Relaxed structures from a DFT study of Sb on Al's site at the prismatic stacking fault on (11-20) in AlN (P63mc)

They can include metastable forms and reference structures, such as a clean host or a free molecule. Learned potentials proposed many of the starting structures, and made any amorphous part.

A guest at one site (Al119N120Sb), relaxed in r2SCAN:
240
Lattice="9.9579 0 0 0 10.7633 0 -2.4895 0 23.4933" pbc="T T T"
Sb -0.041 0.895 0.718
N 3.169 0.897 0.718
Al 5.212 0.896 0.718
N 7.236 0.896 0.718
N 0.59 4.471 0.718
Al 2.495 4.497 0.718
N 5.586 4.483 0.718
Al 7.483 4.466 0.718
Al 0.005 6.267 0.718
N 3.089 6.29 0.718
Al 4.995 6.28 0.718
N 8.067 6.267 0.718
N 0.758 9.736 0.718
N 5.441 9.731 0.718
Al 2.66 9.849 0.718
Al 7.328 9.822 0.718
Al 2.66 1.8 2.289
Al 7.327 1.813 2.311
Al 0.023 3.607 2.299
N 3.086 3.637 2.278
Al 4.965 3.636 2.295
N 8.074 3.563 2.278
N 0.595 7.149 2.28
N 5.585 7.149 2.29
Al 2.497 7.165 2.283
Al 7.481 7.168 2.274
Al 0.022 8.935 2.284
N 3.086 8.945 2.319
Al 4.965 8.927 2.309
N 8.074 8.977 2.251
N 0.759 1.852 2.385
N 5.441 1.857 2.391
N 8.074 0.911 3.81
Al 2.495 4.49 3.842
Al 7.482 4.485 3.834
Al 0.008 6.277 3.844
N 3.088 6.279 3.842
Al 4.989 6.277 3.847
N 8.071 6.281 3.831
N 0.588 9.864 3.827
Al 2.492 9.859 3.845
N 5.587 9.861 3.835
Al 7.486 9.872 3.817
Al 0.022 0.901 3.864
N 3.086 0.874 3.876
Al 4.965 0.886 3.886
N 0.595 4.491 3.85
N 5.587 4.498 3.851
N 0.595 1.794 5.41
Al 2.495 1.794 5.401
N 5.586 1.788 5.419
Al 7.482 1.796 5.388
Al 0.007 3.587 5.398
N 3.09 3.586 5.39
Al 4.993 3.581 5.39
N 8.068 3.59 5.39
N 0.599 7.177 5.391
Al 2.501 7.178 5.392
N 5.579 7.177 5.395
Al 7.478 7.18 5.384
Al 0.007 8.968 5.389
N 3.089 8.969 5.399
Al 4.991 8.968 5.392
N 8.068 8.976 5.38
N 8.07 0.902 6.941
N 0.601 4.479 6.945
Al 2.5 4.493 6.939
N 5.578 4.477 6.944
Al 7.475 4.496 6.937
Al 0.008 6.27 6.939
N 3.089 6.284 6.943
Al 4.987 6.268 6.94
N 8.068 6.287 6.937
N 0.599 9.859 6.94
Al 2.499 9.876 6.943
N 5.579 9.858 6.945
Al 7.476 9.876 6.934
Al 0.007 0.885 6.951
N 3.089 0.904 6.953
Al 4.987 0.886 6.955
N 0.607 1.787 8.496
Al 2.499 1.816 8.502
N 5.588 1.786 8.5
Al 7.478 1.816 8.496
Al 0.01 3.567 8.497
N 3.098 3.596 8.491
Al 4.989 3.566 8.498
N 8.076 3.596 8.488
N 0.608 7.167 8.489
Al 2.5 7.197 8.496
N 5.587 7.166 8.49
Al 7.478 7.197 8.493
Al 0.01 8.947 8.495
Al 4.989 8.946 8.497
N 3.097 8.976 8.492
N 8.076 8.977 8.485
Al 0.016 0.893 10.016
Al 4.996 0.892 10.018
N 3.101 0.959 10.018
N 8.079 0.958 10.013
N 0.611 4.423 10.014
N 5.59 4.423 10.015
Al 2.506 4.489 10.013
Al 7.485 4.488 10.012
Al 0.017 6.276 10.013
N 3.1 6.341 10.014
Al 4.996 6.275 10.014
N 8.079 6.342 10.012
N 0.61 9.803 10.013
N 5.59 9.802 10.016
Al 2.506 9.868 10.014
Al 7.485 9.868 10.011
Al 2.506 0.892 11.816
Al 7.485 0.891 11.814
N 0.611 0.957 11.815
N 5.59 0.957 11.817
N 3.1 4.422 11.814
N 8.079 4.422 11.813
Al 0.017 4.489 11.815
Al 4.996 4.488 11.816
N 0.611 6.342 11.814
Al 2.506 6.275 11.815
N 5.59 6.341 11.815
Al 7.485 6.275 11.814
N 3.1 9.801 11.815
N 8.079 9.801 11.813
Al 0.017 9.867 11.815
Al 4.996 9.867 11.817
Al 0.009 1.815 13.33
N 3.098 1.786 13.336
Al 4.989 1.815 13.333
N 8.076 1.785 13.336
N 0.608 3.595 13.338
Al 2.5 3.565 13.332
N 5.587 3.595 13.339
Al 7.478 3.565 13.331
Al 0.01 7.197 13.332
N 3.098 7.166 13.339
Al 4.989 7.196 13.334
N 8.076 7.167 13.339
Al 2.499 8.946 13.333
Al 7.478 8.946 13.332
N 0.608 8.976 13.338
N 5.587 8.976 13.341
N 0.6 0.903 14.881
Al 2.498 0.886 14.884
N 5.579 0.903 14.887
Al 7.476 0.886 14.885
Al 0.008 4.494 14.888
N 3.089 4.477 14.885
Al 4.987 4.494 14.89
N 8.068 4.477 14.884
N 0.6 6.285 14.885
Al 2.498 6.267 14.888
N 5.579 6.285 14.888
Al 7.477 6.268 14.889
Al 0.008 9.876 14.887
N 3.089 9.858 14.885
Al 4.987 9.875 14.891
N 8.068 9.858 14.886
Al 0.01 1.796 16.431
N 3.091 1.792 16.426
Al 4.989 1.796 16.437
N 8.068 1.793 16.429
N 0.6 3.589 16.434
Al 2.5 3.585 16.435
N 5.579 3.59 16.438
Al 7.478 3.586 16.435
Al 0.01 7.177 16.437
N 3.09 7.172 16.435
Al 4.989 7.178 16.44
N 8.068 7.173 16.436
N 0.6 8.97 16.433
Al 2.499 8.965 16.436
N 5.579 8.971 16.44
Al 7.478 8.966 16.437
N 0.599 0.896 17.977
Al 2.499 0.895 17.973
N 5.58 0.895 17.99
Al 7.477 0.894 17.976
N -1.888 4.486 17.985
Al 0.012 4.484 17.988
N 3.088 4.484 17.986
Al 4.987 4.487 17.99
N 0.6 6.277 17.987
Al 2.499 6.277 17.988
N 5.579 6.28 17.993
Al 7.478 6.279 17.988
N -1.89 9.866 17.99
Al 0.011 9.867 17.984
N 3.089 9.865 17.985
Al 4.988 9.867 17.994
N -1.894 1.797 19.52
Al 0.006 1.792 19.528
N 3.097 1.791 19.512
Al 4.992 1.793 19.542
N 0.6 3.584 19.541
Al 2.503 3.583 19.54
N 5.579 3.588 19.541
Al 7.476 3.589 19.531
N -1.89 7.179 19.54
Al 0.011 7.176 19.538
N 3.09 7.179 19.536
Al 4.988 7.178 19.546
N 0.599 8.967 19.532
Al 2.501 8.97 19.538
Al 7.475 8.97 19.54
N 5.578 8.973 19.551
Al 2.476 0.887 21.044
N 0.597 0.873 21.053
N 5.584 0.91 21.12
Al 7.491 0.902 21.066
N -1.894 4.492 21.079
Al 0.005 4.489 21.088
N 3.098 4.499 21.079
Al 4.992 4.484 21.096
N 0.598 6.278 21.087
Al 2.5 6.277 21.083
N 5.582 6.28 21.099
Al 7.476 6.278 21.086
N -1.901 9.865 21.103
Al 0.003 9.858 21.084
N 3.098 9.862 21.095
Al 4.996 9.871 21.113
N -1.731 1.853 22.544
N 2.951 1.857 22.539
Al 0.171 1.799 22.641
Al 4.838 1.813 22.619
Al 2.476 3.636 22.634
Al 7.491 3.608 22.631
N -1.894 7.149 22.65
N 3.096 7.149 22.64
Al 0.007 7.165 22.647
N 0.597 8.945 22.611
Al 2.475 8.928 22.621
Al 7.491 8.935 22.646
N 0.597 3.637 22.652
N 5.584 3.563 22.652
Al 4.991 7.168 22.656
N 5.584 8.976 22.679

A guest at one site (Al119N120Sb), relaxed in r2SCAN:
240
Lattice="9.9579 0 0 0 10.7633 0 -2.4895 0 23.4933" pbc="T T T"
N 3.095 0.904 0.698
Al 5.002 0.863 0.731
Al 7.64 4.49 0.736
Al -0.013 6.327 0.742
N 3.095 6.254 0.724
Al 5.002 6.299 0.746
N 8.066 6.328 0.724
N 0.607 9.84 0.737
N 5.575 9.84 0.727
Al 2.502 9.859 0.721
Al 7.476 9.856 0.73
Al -0.014 0.855 0.756
N 8.065 0.873 0.765
N 0.462 4.548 0.838
Al 2.349 4.504 0.758
N 5.738 4.544 0.832
N 0.609 1.79 2.282
Al 2.507 1.799 2.264
N 5.568 1.793 2.274
Al 7.472 1.786 2.292
Al -0.014 3.578 2.332
N 3.095 3.601 2.257
Al 5.002 3.593 2.31
N 8.066 3.564 2.323
N 0.608 7.19 2.298
Al 2.503 7.175 2.28
N 5.575 7.183 2.297
Al 7.474 7.18 2.288
Al 0.011 8.968 2.294
N 3.093 8.971 2.278
Al 4.987 8.969 2.29
N 8.067 8.969 2.29
Al 0.012 0.897 3.839
N 3.089 0.902 3.825
Al 4.986 0.897 3.836
N 8.068 0.895 3.844
Al 2.503 4.485 3.835
Al 7.474 4.484 3.848
Al 0.014 6.273 3.837
N 3.09 6.28 3.835
Al 4.987 6.28 3.845
N 8.069 6.275 3.835
N 0.601 9.87 3.841
Al 2.499 9.87 3.831
N 5.579 9.87 3.836
Al 7.48 9.868 3.839
N 0.608 4.481 3.864
N 5.575 4.487 3.856
N 0.6 1.791 5.393
Al 2.499 1.796 5.383
N 5.579 1.792 5.388
Al 7.48 1.796 5.392
Al 0.011 3.584 5.404
N 3.091 3.588 5.388
Al 4.988 3.583 5.4
N 8.068 3.589 5.401
N 0.599 7.173 5.392
Al 2.498 7.179 5.386
N 5.581 7.175 5.393
Al 7.481 7.177 5.388
Al 0.011 8.966 5.389
N 3.09 8.973 5.385
Al 4.99 8.968 5.388
N 8.069 8.97 5.391
Al 0.009 0.885 6.939
N 3.09 0.904 6.936
Al 4.988 0.886 6.936
N 8.069 0.903 6.943
Al 2.498 4.494 6.937
N 5.579 4.478 6.946
Al 7.477 4.495 6.943
Al 0.009 6.268 6.939
N 3.09 6.286 6.938
Al 4.988 6.269 6.939
N 8.069 6.285 6.941
N 0.6 9.858 6.941
Al 2.498 9.876 6.934
N 5.579 9.859 6.939
Al 7.478 9.875 6.937
N 0.601 4.478 6.95
N 0.608 1.784 8.489
Al 2.5 1.815 8.492
N 5.587 1.785 8.487
Al 7.479 1.815 8.495
Al 0.01 3.564 8.499
N 3.098 3.595 8.487
Al 4.989 3.565 8.496
N 8.077 3.594 8.491
N 0.609 7.167 8.489
Al 2.5 7.197 8.492
N 5.587 7.168 8.488
Al 7.479 7.198 8.494
Al 0.011 8.947 8.494
Al 4.989 8.947 8.493
N 3.098 8.978 8.485
N 8.077 8.977 8.487
Al 0.017 0.892 10.012
Al 4.996 0.892 10.01
N 3.101 0.959 10.01
N 8.08 0.958 10.012
N 0.612 4.421 10.015
N 5.59 4.422 10.012
Al 2.507 4.488 10.01
Al 7.485 4.488 10.011
Al 0.017 6.275 10.012
N 3.101 6.341 10.01
Al 4.996 6.276 10.011
N 8.08 6.342 10.012
N 0.611 9.802 10.013
N 5.59 9.803 10.011
Al 2.507 9.869 10.01
Al 7.486 9.869 10.011
Al 2.507 0.892 11.812
Al 7.486 0.892 11.813
N 0.611 0.958 11.814
N 5.59 0.959 11.811
N 3.101 4.422 11.81
N 8.08 4.422 11.81
Al 0.017 4.488 11.814
Al 4.996 4.488 11.811
N 0.611 6.342 11.813
Al 2.507 6.275 11.812
N 5.59 6.341 11.812
Al 7.486 6.275 11.813
N 3.101 9.803 11.811
N 8.08 9.802 11.812
Al 0.017 9.869 11.814
Al 4.996 9.869 11.812
Al 0.011 1.815 13.332
N 3.097 1.785 13.336
Al 4.989 1.815 13.328
N 8.077 1.784 13.335
N 0.609 3.595 13.337
Al 2.499 3.565 13.326
N 5.587 3.595 13.332
Al 7.479 3.564 13.325
Al 0.01 7.197 13.331
N 3.098 7.168 13.335
Al 4.989 7.198 13.329
N 8.077 7.167 13.336
Al 2.5 8.947 13.33
Al 7.479 8.947 13.33
N 0.609 8.977 13.339
N 5.587 8.977 13.336
N 0.6 0.904 14.888
Al 2.498 0.886 14.887
N 5.579 0.903 14.881
Al 7.477 0.885 14.885
Al 0.009 4.494 14.887
N 3.089 4.478 14.877
Al 4.987 4.495 14.88
N 8.07 4.478 14.874
N 0.6 6.286 14.886
Al 2.498 6.269 14.884
N 5.579 6.285 14.882
Al 7.478 6.268 14.885
Al 0.009 9.876 14.889
N 3.09 9.859 14.884
Al 4.988 9.875 14.886
N 8.069 9.858 14.883
Al 0.01 1.796 16.44
N 3.09 1.791 16.435
Al 4.991 1.796 16.431
N 8.069 1.791 16.431
N 0.602 3.588 16.435
Al 2.499 3.583 16.423
N 5.579 3.589 16.423
Al 7.479 3.584 16.42
Al 0.008 7.179 16.437
N 3.091 7.175 16.431
Al 4.992 7.177 16.435
N 8.068 7.173 16.432
N 0.6 8.973 16.439
Al 2.5 8.968 16.435
N 5.579 8.97 16.433
Al 7.479 8.966 16.435
N 0.6 0.902 17.998
Al 2.496 0.897 17.987
N 5.579 0.895 17.979
Al 7.481 0.897 17.985
N -1.882 4.481 17.96
Al 0.014 4.485 17.988
N 3.085 4.487 17.967
Al 4.985 4.484 17.975
N 0.6 6.279 17.989
Al 2.497 6.28 17.978
N 5.58 6.275 17.988
Al 7.483 6.273 17.987
N -1.889 9.87 17.983
Al 0.009 9.87 17.992
N 3.089 9.87 17.987
Al 4.99 9.868 17.984
N -1.88 1.79 19.542
N 3.078 1.792 19.549
Al 4.982 1.786 19.531
Al 2.512 3.593 19.513
N 5.576 3.564 19.5
Al 7.455 3.578 19.491
N -1.881 7.19 19.525
Al 0.014 7.175 19.543
N 3.085 7.183 19.526
Al 4.985 7.18 19.535
N 0.603 8.971 19.545
Al 2.498 8.969 19.533
N 5.578 8.969 19.534
Al 7.479 8.968 19.53
Al 0.018 1.799 19.56
N 0.606 3.601 19.566
N -2.027 4.548 20.986
N 3.249 4.543 20.992
N 0.606 0.904 21.126
Al 2.512 0.862 21.092
N 5.576 0.873 21.058
Al 7.454 0.855 21.067
Al -0.14 4.503 21.066
Al 5.15 4.49 21.088
N 0.606 6.254 21.099
Al 2.513 6.299 21.078
N 5.576 6.328 21.099
Al 7.455 6.327 21.081
N -1.883 9.84 21.087
N 3.085 9.84 21.096
Al 0.013 9.859 21.103
Al 4.987 9.856 21.093
N -2.027 1.658 22.658
Al -0.14 1.75 22.658
N 3.248 1.663 22.658
Al 5.15 1.776 22.658
Al -2.255 3.587 22.659
N -0.232 3.587 22.659
Sb 2.449 3.586 22.658
N 5.659 3.587 22.658
N -1.882 7.174 22.658
Al 0.016 7.157 22.658
N 3.08 7.162 22.658
Al 4.985 7.188 22.658
N 0.599 8.958 22.658
Al 2.495 8.958 22.658
N 5.579 8.981 22.658
Al 7.485 8.971 22.658
